Relaxed structures: Cr4AlB6

In Cr4AlB6, one Al atom in 4 was replaced by Ge or In. All runs used one cell of 44 atoms, in which the atoms and the lattice relaxed.

Cr4AlB6 (Cmmm), relaxed in r2SCAN:
{"group": "Cmmm", "cell": {"a": 2.931, "b": 21.238, "c": 2.917}, "sites": [["Al", "2c", 0, 0.5, 0.5], ["B", "4j", 0, 0.1483, 0.5], ["B", "4j", 0, 0.2299, 0.5], ["B", "4j", 0, 0.3957, 0.5], ["Cr", "4i", 0, 0.0773, 0], ["Cr", "4i", 0, 0.3116, 0]]}

Cr4AlB6 (Cmmm), relaxed in PBEsol:
{"group": "Cmmm", "cell": {"a": 2.926, "b": 21.207, "c": 2.904}, "sites": [["Al", "2c", 0, 0.5, 0.5], ["B", "4j", 0, 0.1484, 0.5], ["B", "4j", 0, 0.2299, 0.5], ["B", "4j", 0, 0.3955, 0.5], ["Cr", "4i", 0, 0.0773, 0], ["Cr", "4i", 0, 0.3115, 0]]}

Cr4AlB6 (Cmmm), relaxed in r2SCAN+rVV10:
{"group": "Cmmm", "cell": {"a": 2.928, "b": 21.214, "c": 2.911}, "sites": [["Al", "2c", 0, 0.5, 0.5], ["B", "4j", 0, 0.1483, 0.5], ["B", "4j", 0, 0.2299, 0.5], ["B", "4j", 0, 0.3958, 0.5], ["Cr", "4i", 0, 0.0772, 0], ["Cr", "4i", 0, 0.3116, 0]]}

Ge substituting for Al in Cr4AlB6 (Cmmm), 1 in 4, relaxed in r2SCAN:
{"group": "C2/m", "cell": {"a": 6.524, "b": 21.186, "c": 5.873, "beta": 116.75}, "sites": [["Al", "2a", 0, 0, 0], ["Al", "4i", 0.0065, 0.5, 0.7533], ["B", "4g", 0, 0.1041, 0], ["B", "4g", 0, 0.2703, 0], ["B", "4g", 0, 0.3521, 0], ["B", "4h", 0, 0.1061, 0.5], ["B", "4h", 0, 0.2703, 0.5], ["B", "4h", 0, 0.3522, 0.5], ["B", "8j", 0.0001, 0.1483, 0.7508], ["B", "8j", 0.0004, 0.23, 0.7504], ["B", "8j", 0.0007, 0.396, 0.7504], ["Cr", "8j", 0.249, 0.0763, 0.3759], ["Cr", "8j", 0.249, 0.0763, 0.8731], ["Cr", "8j", 0.2498, 0.3119, 0.8747], ["Cr", "8j", 0.2498, 0.3113, 0.375], ["Ge", "2c", 0, 0, 0.5]]}

Ge substituting for Al in Cr4AlB6 (Cmmm), 1 in 4, relaxed in PBEsol:
{"group": "C2/m", "cell": {"a": 6.502, "b": 21.156, "c": 5.863, "beta": 116.8}, "sites": [["Al", "2d", 0, 0.5, 0.5], ["Al", "4i", 0.0066, 0, 0.2532], ["B", "4g", 0, 0.1479, 0], ["B", "4g", 0, 0.2297, 0], ["B", "4g", 0, 0.3937, 0], ["B", "4h", 0, 0.1479, 0.5], ["B", "4h", 0, 0.2297, 0.5], ["B", "4h", 0, 0.3958, 0.5], ["B", "8j", 0.0002, 0.3517, 0.2509], ["B", "8j", 0.0003, 0.27, 0.2504], ["B", "8j", 0.0005, 0.1042, 0.2503], ["Cr", "8j", 0.249, 0.4238, 0.3728], ["Cr", "8j", 0.249, 0.4237, 0.8761], ["Cr", "8j", 0.2493, 0.3112, 0.1245], ["Cr", "8j", 0.2498, 0.3118, 0.6251], ["Ge", "2b", 0, 0.5, 0]]}

Ge substituting for Al in Cr4AlB6 (Cmmm), 1 in 4, relaxed in r2SCAN+rVV10:
{"group": "C2/m", "cell": {"a": 6.515, "b": 21.158, "c": 5.866, "beta": 116.76}, "sites": [["Al", "2a", 0, 0, 0], ["Al", "4i", 0.0064, 0.5, 0.7532], ["B", "4g", 0, 0.104, 0], ["B", "4g", 0, 0.2703, 0], ["B", "4g", 0, 0.3522, 0], ["B", "4h", 0, 0.106, 0.5], ["B", "4h", 0, 0.2703, 0.5], ["B", "4h", 0, 0.3522, 0.5], ["B", "8j", 0.0001, 0.1483, 0.7508], ["B", "8j", 0.0004, 0.23, 0.7504], ["B", "8j", 0.0006, 0.3961, 0.7503], ["Cr", "8j", 0.249, 0.0762, 0.3759], ["Cr", "8j", 0.249, 0.0762, 0.8731], ["Cr", "8j", 0.2498, 0.3119, 0.8747], ["Cr", "8j", 0.25, 0.1886, 0.6248], ["Ge", "2c", 0, 0, 0.5]]}

In substituting for Al in Cr4AlB6 (Cmmm), 1 in 4, relaxed in r2SCAN:
{"group": "C2/m", "cell": {"a": 6.55, "b": 21.509, "c": 5.877, "beta": 116.66}, "sites": [["Al", "2d", 0, 0.5, 0.5], ["Al", "4i", 0.0092, 0, 0.2546], ["B", "4g", 0, 0.1495, 0], ["B", "4g", 0, 0.2302, 0], ["B", "4g", 0, 0.3907, 0], ["B", "4h", 0, 0.1495, 0.5], ["B", "4h", 0, 0.2301, 0.5], ["B", "4h", 0, 0.3948, 0.5], ["B", "8j", 0, 0.3501, 0.252], ["B", "8j", 0.0003, 0.1052, 0.7502], ["B", "8j", 0.0005, 0.2697, 0.2507], ["Cr", "8j", 0.2482, 0.0802, 0.6213], ["Cr", "8j", 0.2482, 0.0802, 0.1268], ["Cr", "8j", 0.2489, 0.1893, 0.8747], ["Cr", "8j", 0.2493, 0.1893, 0.3745], ["In", "2b", 0, 0.5, 0]]}

In substituting for Al in Cr4AlB6 (Cmmm), 1 in 4, relaxed in PBEsol:
{"group": "C2/m", "cell": {"a": 6.527, "b": 21.485, "c": 5.864, "beta": 116.69}, "sites": [["Al", "2d", 0, 0.5, 0.5], ["Al", "4i", 0.0087, 0, 0.2544], ["B", "4g", 0, 0.1497, 0], ["B", "4g", 0, 0.2301, 0], ["B", "4g", 0, 0.3908, 0], ["B", "4h", 0, 0.1497, 0.5], ["B", "4h", 0, 0.2301, 0.5], ["B", "4h", 0, 0.3946, 0.5], ["B", "8j", 0.0001, 0.3501, 0.2521], ["B", "8j", 0.0005, 0.2697, 0.2507], ["B", "8j", 0.0008, 0.1055, 0.7504], ["Cr", "8j", 0.2482, 0.0803, 0.6213], ["Cr", "8j", 0.2482, 0.0803, 0.1269], ["Cr", "8j", 0.2492, 0.1894, 0.3742], ["Cr", "8j", 0.2499, 0.3105, 0.1247], ["In", "2b", 0, 0.5, 0]]}

In substituting for Al in Cr4AlB6 (Cmmm), 1 in 4, relaxed in r2SCAN+rVV10:
{"group": "C2/m", "cell": {"a": 6.537, "b": 21.472, "c": 5.87, "beta": 116.68}, "sites": [["Al", "2a", 0, 0, 0], ["Al", "4i", 0.0089, 0.5, 0.7545], ["B", "4g", 0, 0.1051, 0], ["B", "4g", 0, 0.27, 0], ["B", "4g", 0, 0.3506, 0], ["B", "4h", 0, 0.1091, 0.5], ["B", "4h", 0, 0.2699, 0.5], ["B", "4h", 0, 0.3506, 0.5], ["B", "8j", 0, 0.1498, 0.7521], ["B", "8j", 0.0004, 0.3949, 0.2502], ["B", "8j", 0.0005, 0.2303, 0.7507], ["Cr", "8j", 0.2482, 0.42, 0.1214], ["Cr", "8j", 0.2482, 0.42, 0.6269], ["Cr", "8j", 0.2487, 0.3107, 0.8741], ["Cr", "8j", 0.249, 0.3107, 0.3748], ["In", "2c", 0, 0, 0.5]]}
